Relaxed surfaces of WB (P-6m2)

Miller indices refer to the conventional cell with roughly a = 2.9 Å, c = 3.0 Å. A slab's termination, or an adsorbate's site, needn't be the most stable one. Unless it was free, the lattice is the bulk crystal's, which may come from another functional.

A (10-10) slab (12 B and 12 W atoms), relaxed in r2SCAN with the first 8 atoms held:
24
Lattice="4.2203 0 0 0.065 4.2198 0 0 0 28.4168" pbc="T T F"
W 0 0 12.499
W 2.143 2.11 12.499
B 2.11 0 13.354
B 0.032 2.11 13.354
W 3.181 1.055 15.063
W 1.104 3.165 15.063
B 1.071 1.055 15.918
B 3.214 3.165 15.918
W 2.143 2.11 7.582
W 4.285 4.219 7.582
B 2.11 0 8.067
B 0.033 2.109 8.067
W 3.181 1.055 9.928
W 1.104 3.165 9.928
B 1.071 1.055 10.802
B 3.214 3.165 10.803
W 2.143 2.11 17.627
W 4.285 4.219 17.627
B 2.099 0.011 18.504
B 0.043 2.099 18.504
B 3.214 3.165 19.451
W 3.181 1.055 20.202
W 1.104 3.165 20.202
B 1.071 1.055 20.914

A (11-20) slab (11 B and 11 W atoms), relaxed in r2SCAN:
22
Lattice="3.0071 0 0 0 5.1288 0 0 0 29.5456" pbc="T T F"
W 0 4.839 7.459
B 1.504 0.802 8.671
W 0 2.479 8.809
B 1.504 4.187 8.872
B 1.504 3.305 10.333
W 0 5.093 10.358
B 1.504 0.797 11.826
W 0 2.503 11.782
B 1.504 3.362 13.256
W 0 5.082 13.317
B 1.504 0.857 14.773
W 0 2.552 14.773
W 0 5.082 16.229
B 1.504 3.362 16.29
B 1.504 0.797 17.719
W 0 2.503 17.763
B 1.504 3.305 19.213
W 0 5.093 19.187
W 0 2.479 20.736
B 1.504 4.187 20.673
B 1.504 0.802 20.874
W 0 4.839 22.087

A (21-31) slab (15 B and 15 W atoms), relaxed in r2SCAN with the first 10 atoms held:
30
Lattice="4.2203 0 0 -0.9738 5.865 0 0 0 27.809" pbc="T T F"
B 1.136 3.249 11.983
W 1.169 5.52 12.136
B 3.279 5.146 12.905
W 0.065 1.553 13.059
B 2.175 1.179 13.828
W 2.208 3.45 13.981
B 0.097 3.076 14.75
W 0.13 5.348 14.904
B 2.24 4.974 15.673
W 3.246 1.38 15.826
W 2.17 1.956 7.712
B 0.047 1.453 8.163
B 1.084 0.135 8.519
W 0.054 3.668 8.609
B 2.164 3.461 9.155
W 2.185 5.738 9.323
B 0.096 5.329 10.17
W 1.084 1.72 10.323
B 3.204 1.322 11.059
W 3.25 3.621 11.189
B 1.149 0.988 16.587
W 1.177 3.289 16.744
B 3.274 2.912 17.5
W 3.301 5.133 17.693
B 0.096 1.573 17.869
B 1.141 4.867 18.543
W 2.191 1.251 18.618
W 0.103 3.119 19.53
W 2.514 4.857 20.141
B 2.216 2.728 20.227
